Relaxed structures: C2/c Cu6Sn5(110) on P-6m2 WC(10-10)

1 cell of Cu6Sn5(110) on 8 of WC(10-10), with [1-10] along [2-423]; the film is strained by +4.9% and −1.8% in the plane and −1.0% along its normal. The learned potential PET-MAD placed the film on the substrate, for up to three pairs of terminations. DFT then relaxed up to 6 Å on each side of the interface, with the rest of the substrate held and the rest of the film rigid, and the same atoms of each slab alone.

The interface (40 C, 24 Cu, 20 Sn and 40 W atoms), relaxed in r2SCAN+rVV10:
124
Lattice="2.8329 5.8098 0 -8.4986 5.8098 0 0 0 38.4" pbc="T T F"
W -2.835 2.905 7.574
W -0.002 2.905 7.574
W -5.668 5.809 7.574
W -2.835 5.809 7.574
W -0.002 5.809 7.574
W 2.83 5.809 7.574
W -5.668 8.714 7.574
W -2.835 8.714 7.574
C -1.42 1.452 8.3
C -4.253 4.357 8.3
C -1.42 4.357 8.3
C 1.413 4.357 8.3
C -7.086 7.262 8.3
C -4.253 7.262 8.3
C -1.42 7.262 8.3
C -4.253 10.167 8.3
W -0.001 1.453 10.005
W -5.667 4.357 10.005
W -2.834 4.357 10.005
W -0.001 4.357 10.005
W -5.667 7.262 10.005
W -2.834 7.262 10.005
W -0.001 7.262 10.005
W -5.667 10.167 10.005
C -1.421 2.905 10.861
C 1.411 2.905 10.861
C -7.087 5.81 10.861
C -4.254 5.81 10.861
C -1.421 5.81 10.861
C 1.411 5.81 10.861
C -4.254 8.715 10.861
C -1.421 8.715 10.861
W 0 0 12.535
W -2.833 2.905 12.535
W 0 2.905 12.535
W -5.666 5.81 12.535
W -2.833 5.81 12.535
W 0 5.81 12.535
W -5.666 8.715 12.535
W -2.833 8.715 12.535
C -1.416 1.452 13.374
C -4.249 4.357 13.374
C -1.416 4.357 13.374
C 1.416 4.357 13.374
C -7.082 7.262 13.374
C -4.249 7.262 13.374
C -1.416 7.262 13.374
C -4.249 10.167 13.374
W -0.002 7.26 15.049
W 0.001 1.451 15.05
W -5.664 4.357 15.054
W -2.834 4.359 15.055
W -0.002 4.356 15.051
W -5.663 7.26 15.056
W -2.834 7.258 15.058
W -5.665 10.166 15.052
C -1.415 2.903 15.883
C -7.071 5.808 15.881
C -4.246 5.807 15.9
C -1.427 5.809 15.889
C 1.415 5.808 15.873
C -7.081 8.714 15.885
C -4.251 8.714 15.89
C -1.417 8.712 15.883
W -0.002 5.81 17.546
W -2.828 2.898 17.552
W -0.005 2.904 17.572
W -8.494 5.812 17.551
W -5.671 5.807 17.58
W -2.828 5.801 17.611
W -5.665 8.711 17.572
W -2.836 8.716 17.564
C -1.421 1.46 18.29
C -4.236 4.34 18.329
C -1.411 4.342 18.312
C 1.411 4.386 18.3
C -7.085 7.235 18.302
C -1.418 7.247 18.342
C -4.244 7.279 18.331
C -4.245 10.163 18.311
Cu 1.374 5.874 19.807
Cu -1.444 2.803 19.91
Cu -7.078 5.723 19.92
Cu -4.264 8.886 19.914
Cu -1.247 5.548 20.001
Sn -1.427 8.607 20.201
Sn -6.924 8.951 20.319
Sn -4.455 6.135 20.401
Sn -0.146 1.036 21.704
Cu 0.516 5.282 21.974
Cu -3.359 8.098 21.998
Cu -5.185 9.977 22.106
Sn -1.738 3.969 22.194
Cu 0.971 3.024 23.043
Sn -1.076 7.14 22.994
Cu -3.462 5.852 23.065
Sn -5.668 4.513 23.331
Sn -5.188 7.762 23.948
Cu -7.555 6.445 24.032
Cu -3.239 3.645 24.333
Sn 1.37 5.254 24.467
Sn -0.621 2.638 25.132
Cu -4.635 10.026 25.275
Sn -2.635 6.053 25.618
Cu -0.276 7.276 25.559
Sn -2.293 9.287 26.436
Cu -0.292 4.962 26.648
Sn -6.762 6.388 26.601
Cu -4.471 7.84 26.631
Cu -2.476 3.655 26.802
Sn -6.252 9.945 27.367
Cu 0.039 2.709 27.748
Cu -4.23 5.664 27.82
Sn 0.61 7.065 28.075
Cu -8.237 6.247 28.82
Cu -6.031 7.6 28.77
Cu -3.994 3.396 28.885
Sn -1.571 4.478 29.194
Sn -3.465 7.88 29.3
Sn -5.922 5.122 29.878
Cu -1.115 6.905 29.94
Cu -5.517 9.771 29.907
Sn 0.581 2.669 30.489
Sn 1.334 5.96 30.858

The strained slab of C2/c Cu6Sn5(110) alone (24 Cu and 20 Sn atoms), relaxed in r2SCAN+rVV10:
44
Lattice="2.8329 5.8098 0 -8.4986 5.8098 0 0 0 25.6" pbc="T T F"
Sn -1.983 8.357 7.179
Cu -4.515 8.252 7.272
Cu -2.822 4.029 7.607
Sn -4.592 5.847 8.129
Sn -6.658 9.306 8.095
Cu 0.278 7.461 8.388
Cu -3.95 10.296 8.448
Cu -1.902 6.074 8.542
Sn 0.022 0.811 8.94
Cu 0.505 5.301 9.496
Cu -3.559 8.06 9.569
Sn -1.617 3.729 9.823
Cu -5.453 10.049 10.428
Cu 0.851 2.933 10.566
Sn -1.127 7.327 10.645
Cu -3.425 5.846 10.677
Sn -5.639 4.474 10.876
Cu -7.655 6.42 11.607
Sn -5.299 7.663 11.59
Cu -3.248 3.68 11.966
Sn 1.255 5.304 12.076
Sn -0.658 2.61 12.737
Cu -4.671 9.998 12.88
Sn -2.671 6.024 13.223
Cu -0.313 7.247 13.164
Sn -2.33 9.258 14.041
Sn -6.798 6.359 14.206
Cu -4.507 7.811 14.236
Cu -0.328 4.934 14.253
Cu -2.512 3.627 14.408
Sn -6.288 9.916 14.972
Cu 0.003 2.681 15.353
Cu -4.266 5.635 15.425
Sn 0.574 7.036 15.68
Cu -8.273 6.219 16.425
Cu -6.067 7.571 16.375
Cu -4.03 3.368 16.49
Sn -1.607 4.449 16.799
Sn -3.501 7.852 16.905
Sn -5.958 5.093 17.483
Cu -1.151 6.877 17.545
Cu -5.553 9.742 17.512
Sn 0.545 2.641 18.094
Sn 1.298 5.931 18.463

The interface (40 C, 24 Cu, 20 Sn and 40 W atoms), relaxed in r2SCAN+rVV10:
124
Lattice="2.8329 5.8098 0 -8.4986 5.8098 0 0 0 38.4" pbc="T T F"
W -2.835 2.905 7.607
W -0.002 2.905 7.607
W -5.668 5.809 7.607
W -2.835 5.809 7.607
W -0.002 5.809 7.607
W 2.83 5.809 7.607
W -5.668 8.714 7.607
W -2.835 8.714 7.607
C -1.42 1.452 8.333
C -4.253 4.357 8.333
C -1.42 4.357 8.333
C 1.413 4.357 8.333
C -7.086 7.262 8.333
C -4.253 7.262 8.333
C -1.42 7.262 8.333
C -4.253 10.167 8.333
W -0.001 1.453 10.038
W -5.667 4.357 10.038
W -2.834 4.357 10.038
W -0.001 4.357 10.038
W -5.667 7.262 10.038
W -2.834 7.262 10.038
W -0.001 7.262 10.038
W -5.667 10.167 10.038
C -1.421 2.905 10.894
C 1.411 2.905 10.894
C -7.087 5.81 10.894
C -4.254 5.81 10.894
C -1.421 5.81 10.894
C 1.411 5.81 10.894
C -4.254 8.715 10.894
C -1.421 8.715 10.894
W 0 0 12.568
W -2.833 2.905 12.568
W 0 2.905 12.568
W -5.666 5.81 12.568
W -2.833 5.81 12.568
W 0 5.81 12.568
W -5.666 8.715 12.568
W -2.833 8.715 12.568
C -1.416 1.452 13.407
C -4.249 4.357 13.407
C -1.416 4.357 13.407
C 1.416 4.357 13.407
C -7.082 7.262 13.407
C -4.249 7.262 13.407
C -1.416 7.262 13.407
C -4.249 10.167 13.407
W 0 1.454 15.082
W -5.664 4.348 15.084
W -2.833 4.354 15.092
W 0.001 4.359 15.086
W -5.665 7.254 15.072
W -2.832 7.259 15.088
W 0.001 7.264 15.093
W -5.664 10.167 15.072
C -1.415 2.902 15.937
C 1.413 2.903 15.909
C -7.081 5.81 15.911
C -4.253 5.803 15.915
C -1.416 5.807 15.92
C 1.419 5.809 15.922
C -4.244 8.708 15.906
C -1.419 8.709 15.944
W -2.83 2.894 17.634
W 0.007 2.892 17.612
W -8.477 5.806 17.59
W -5.665 5.807 17.588
W -2.83 5.805 17.605
W 0.003 5.8 17.597
W -5.652 8.716 17.552
W -2.843 8.7 17.632
C -4.258 4.346 18.344
C 1.446 4.349 18.32
C -1.41 4.377 18.322
C -1.424 7.227 18.338
C -7.063 7.259 18.344
C -4.292 7.253 18.295
C -4.258 10.155 18.275
C -1.401 1.449 18.395
Cu -5.648 7.411 19.871
Cu -5.457 10.166 19.866
Cu 0.245 1.299 20.023
Cu -1.524 5.776 20.01
Sn 0.509 4.028 20.336
Sn -2.451 1.702 20.424
Sn -3.934 4.53 20.496
Sn -3.304 8.009 21.103
Cu -1.565 3.789 21.797
Cu -5.284 6.468 21.994
Sn -7.674 5.333 22.1
Cu -2.949 5.674 22.657
Cu -5.252 4.172 22.832
Sn -6.973 8.396 22.805
Cu -0.971 1.468 22.864
Sn -0.371 5.804 23.234
Cu -2.38 7.752 23.913
Sn -2.857 3.167 23.963
Cu 2.018 4.96 24.184
Sn -4.768 6.583 24.489
Sn -3.913 9.738 25.038
Cu -2.261 5.506 25.181
Sn -0.261 1.533 25.523
Cu -6.401 8.566 25.465
Sn 0.119 4.754 26.285
Sn -1.548 7.652 26.472
Cu -2.057 3.348 26.561
Cu -6.424 6.267 26.575
Cu -5.751 10.757 26.727
Sn -3.877 5.497 27.28
Cu 0.915 6.955 27.704
Cu -3.248 9.84 27.677
Sn -5.495 8.364 27.975
Cu -3.7 3.169 28.499
Cu -3.01 7.558 28.742
Cu 1.187 4.705 28.791
Sn -7.738 5.814 29.124
Sn -1.073 3.343 29.269
Sn -0.694 6.433 29.847
Cu -3.132 5.288 29.867
Cu -7.192 8.227 29.866
Sn -5.59 3.974 30.438
Cu -3.152 2.983 30.844
Sn -4.797 7.26 30.771

The strained slab of C2/c Cu6Sn5(110) alone (24 Cu and 20 Sn atoms), relaxed in r2SCAN+rVV10:
44
Lattice="2.8329 5.8098 0 -8.4986 5.8098 0 0 0 25.6" pbc="T T F"
Sn 0.247 3.813 7.211
Cu 2.296 5.29 7.486
Sn -3.772 4.193 8.008
Sn 0.629 7.237 8.003
Cu -1.492 5.716 8.271
Cu -5.862 8.725 8.256
Cu 0.499 1.486 8.382
Sn -3.272 7.856 8.794
Cu -5.573 6.534 9.322
Cu -1.301 3.524 9.408
Sn -4.857 10.784 9.638
Cu -3.055 5.514 10.246
Cu -5.238 4.172 10.349
Cu -1.022 1.282 10.527
Sn 1.21 2.794 10.485
Sn -0.393 5.711 10.718
Sn -2.922 3.105 11.458
Cu -2.441 7.672 11.458
Cu 2.037 4.917 11.799
Sn -4.862 6.521 11.894
Sn -3.924 9.656 12.573
Cu -2.272 5.424 12.716
Cu -6.412 8.484 13.001
Sn -0.271 1.451 13.059
Sn 0.109 4.672 13.82
Sn -1.558 7.569 14.008
Cu -2.067 3.266 14.097
Cu -6.435 6.184 14.111
Cu -5.762 10.674 14.263
Sn -3.888 5.414 14.816
Cu 0.905 6.872 15.239
Cu -3.258 9.758 15.213
Sn -5.505 8.281 15.511
Cu -3.71 3.087 16.035
Cu 1.177 4.622 16.326
Cu -3.02 7.476 16.277
Sn -7.748 5.732 16.66
Sn -1.084 3.26 16.805
Cu -3.143 5.206 17.403
Sn -0.704 6.351 17.383
Cu -7.202 8.144 17.402
Sn -5.601 3.891 17.974
Sn -4.808 7.178 18.307
Cu -3.162 2.901 18.38

The interface (40 C, 24 Cu, 20 Sn and 40 W atoms), relaxed in r2SCAN+rVV10:
124
Lattice="2.8329 5.8098 0 -8.4986 5.8098 0 0 0 38.4" pbc="T T F"
W -2.835 2.905 7.601
W -0.002 2.905 7.601
W -5.668 5.809 7.601
W -2.835 5.809 7.601
W -0.002 5.809 7.601
W 2.83 5.809 7.601
W -5.668 8.714 7.601
W -2.835 8.714 7.601
C -1.42 1.452 8.327
C -4.253 4.357 8.327
C -1.42 4.357 8.327
C 1.413 4.357 8.327
C -7.086 7.262 8.327
C -4.253 7.262 8.327
C -1.42 7.262 8.327
C -4.253 10.167 8.327
W -0.001 1.453 10.032
W -5.667 4.357 10.032
W -2.834 4.357 10.032
W -0.001 4.357 10.032
W -5.667 7.262 10.032
W -2.834 7.262 10.032
W -0.001 7.262 10.032
W -5.667 10.167 10.032
C -1.421 2.905 10.888
C 1.411 2.905 10.888
C -7.087 5.81 10.888
C -4.254 5.81 10.888
C -1.421 5.81 10.888
C 1.411 5.81 10.888
C -4.254 8.715 10.888
C -1.421 8.715 10.888
W 0 0 12.562
W -2.833 2.905 12.562
W 0 2.905 12.562
W -5.666 5.81 12.562
W -2.833 5.81 12.562
W 0 5.81 12.562
W -5.666 8.715 12.562
W -2.833 8.715 12.562
C -1.416 1.452 13.401
C -4.249 4.357 13.401
C -1.416 4.357 13.401
C 1.416 4.357 13.401
C -7.082 7.262 13.401
C -4.249 7.262 13.401
C -1.416 7.262 13.401
C -4.249 10.167 13.401
W -0.001 1.448 15.085
W -5.667 4.357 15.078
W -2.832 4.352 15.077
W 0.002 4.352 15.077
W -5.67 7.259 15.084
W -2.833 7.258 15.072
W 0.003 7.264 15.074
W -5.668 10.165 15.081
C -4.241 2.905 15.907
C -1.415 2.902 15.926
C 1.41 2.903 15.923
C -7.087 5.809 15.929
C -4.252 5.805 15.919
C -1.414 5.806 15.899
C 1.422 5.808 15.919
C -4.256 8.713 15.902
W -2.819 2.905 17.611
W 0.003 2.909 17.612
W -5.671 5.805 17.606
W -2.825 5.806 17.581
W 0 5.809 17.569
W 2.827 5.811 17.625
W -5.669 8.725 17.598
W -2.848 8.723 17.554
C -1.412 1.453 18.348
C -4.25 4.344 18.326
C -1.376 4.366 18.323
C 1.379 4.365 18.325
C -4.234 7.285 18.319
C -1.424 7.251 18.255
C -4.26 10.156 18.28
C -7.068 7.238 18.368
Cu -0.012 4.516 19.94
Cu -4.298 8.843 19.94
Sn -2.508 6.832 20.22
Sn -4.375 3.783 20.425
Sn -1.847 1.432 20.566
Sn -6.565 7.132 20.551
Sn -6.245 10.075 21.326
Cu 0.047 2.841 21.754
Cu -6.523 4.653 21.814
Cu -4.359 6.028 21.863
Sn -1.41 4.991 22.357
Cu 0.286 0.621 22.712
Cu -3.846 3.742 22.94
Sn -3.388 8.099 23.231
Cu -1.567 2.66 23.728
Cu -0.925 7.179 23.929
Cu -5.193 10.101 23.995
Sn -5.695 5.7 24.083
Sn 1.088 2.829 24.2
Sn 1.478 6.113 24.915
Cu -0.883 4.856 25.029
Cu -5.008 7.926 25.335
Sn -3.356 3.698 25.478
Sn -2.429 6.85 26.117
Cu -0.822 2.622 26.263
Cu -4.858 5.678 26.594
Sn -4.381 10.264 26.594
Sn -6.91 7.65 27.334
Cu -0.572 0.438 27.57
Sn 0.053 4.743 27.556
Cu -4.928 3.379 27.668
Cu -4.285 7.846 27.757
Sn -2.448 2.607 28.39
Cu -5.948 9.81 28.698
Cu -1.728 6.918 28.773
Sn -3.902 5.481 29.203
Cu 0.586 6.11 29.68
Cu -1.435 4.665 29.755
Cu -5.887 7.597 29.828
Sn -3.419 8.605 30.116
Sn -8.195 6.209 30.214
Cu -1.269 2.369 30.649
Cu -5.943 5.24 30.609
Sn 0.917 3.709 30.828

The strained slab of C2/c Cu6Sn5(110) alone (24 Cu and 20 Sn atoms), relaxed in r2SCAN+rVV10:
44
Lattice="2.8329 5.8098 0 -8.4986 5.8098 0 0 0 25.6" pbc="T T F"
Sn -2.536 5.984 7.245
Sn -4.606 3.564 7.661
Cu -0.072 5.167 8.211
Cu -4.105 8.112 8.168
Sn -6.543 7.006 8.287
Sn -2.444 1.789 8.924
Sn -6.219 10.045 8.853
Cu -0.016 2.897 9.261
Cu -6.521 4.515 9.324
Cu -4.288 5.843 9.263
Sn -1.801 5.053 10.058
Cu 0.282 0.639 10.323
Cu -4.051 3.597 10.367
Sn -3.454 7.978 10.708
Cu -1.53 2.634 11.301
Sn -5.708 5.704 11.52
Cu -0.906 7.163 11.462
Cu -5.19 10.077 11.509
Sn 1.131 2.816 11.684
Sn 1.454 6.059 12.478
Cu -0.912 4.818 12.556
Cu -5.027 7.888 12.846
Sn -3.374 3.66 12.989
Sn -2.447 6.812 13.628
Cu -0.84 2.584 13.774
Cu -4.877 5.64 14.105
Sn -4.4 10.226 14.105
Sn -6.928 7.612 14.845
Sn 0.035 4.705 15.067
Cu 2.243 6.21 15.081
Cu -2.113 9.15 15.179
Cu -4.303 7.808 15.268
Sn -2.466 2.569 15.901
Cu -5.967 9.772 16.209
Cu -1.747 6.88 16.284
Sn -3.921 5.443 16.714
Cu 0.568 6.072 17.191
Cu -1.453 4.627 17.266
Cu -5.905 7.559 17.339
Sn -3.437 8.567 17.627
Sn -8.214 6.17 17.725
Cu -5.961 5.202 18.12
Cu -1.287 2.331 18.16
Sn 0.899 3.671 18.339
